Relaxed crystal structures

Be4N2S (Fd-3m), relaxed in r2SCAN+rVV10:
{"group": "Fd-3m", "origin": 2, "cell": {"a": 7.813}, "sites": [["Be", "32e", 0.277, 0.277, 0.277], ["N", "16d", 0.5, 0.5, 0.5], ["S", "8a", 0.125, 0.125, 0.125]]}

Mg4N2Se (Fd-3m), relaxed in r2SCAN+rVV10:
{"group": "Fd-3m", "origin": 2, "cell": {"a": 9.51}, "sites": [["Mg", "32e", 0.2745, 0.2745, 0.2745], ["N", "16d", 0.5, 0.5, 0.5], ["Se", "8a", 0.125, 0.125, 0.125]]}

Mg4N2Te (Fd-3m), relaxed in r2SCAN+rVV10:
{"group": "Fd-3m", "origin": 2, "cell": {"a": 9.808}, "sites": [["Mg", "32e", 0.278, 0.278, 0.278], ["N", "16d", 0.5, 0.5, 0.5], ["Te", "8a", 0.125, 0.125, 0.125]]}

Mg4N2S (Fd-3m), relaxed in r2SCAN+rVV10:
{"group": "Fd-3m", "origin": 2, "cell": {"a": 9.357}, "sites": [["Mg", "32e", 0.2725, 0.2725, 0.2725], ["N", "16d", 0.5, 0.5, 0.5], ["S", "8a", 0.125, 0.125, 0.125]]}

Be4ON2 (Fd-3m), relaxed in r2SCAN+rVV10:
{"group": "Fd-3m", "origin": 2, "cell": {"a": 7.283}, "sites": [["Be", "32e", 0.2668, 0.2668, 0.2668], ["N", "16d", 0.5, 0.5, 0.5], ["O", "8a", 0.125, 0.125, 0.125]]}

Ca4N2Se (Fd-3m), relaxed in r2SCAN+rVV10:
{"group": "Fd-3m", "origin": 2, "cell": {"a": 10.748}, "sites": [["Ca", "32e", 0.2719, 0.2719, 0.2719], ["N", "16d", 0.5, 0.5, 0.5], ["Se", "8a", 0.125, 0.125, 0.125]]}

Mg4N2S (R-3m), relaxed in r2SCAN+rVV10:
{"group": "R-3m", "cell": {"a": 3.639, "c": 27.902}, "sites": [["Mg", "6c", 0, 0, 0.2806], ["Mg", "6c", 0, 0, 0.1344], ["N", "6c", 0, 0, 0.2119], ["S", "3a", 0, 0, 0]]}

Mg4N2S (Pnma), relaxed in r2SCAN+rVV10:
{"group": "Pnma", "cell": {"a": 9.72, "b": 3.27, "c": 11.416}, "sites": [["Mg", "4c", 0.2094, 0.25, 0.1566], ["Mg", "4c", 0.1136, 0.25, 0.4858], ["Mg", "4c", 0.5176, 0.25, 0.7849], ["Mg", "4c", 0.4314, 0.25, 0.4272], ["N", "4c", 0.4216, 0.25, 0.1095], ["N", "4c", 0.4266, 0.25, 0.6123], ["S", "4c", 0.7535, 0.25, 0.6473]]}
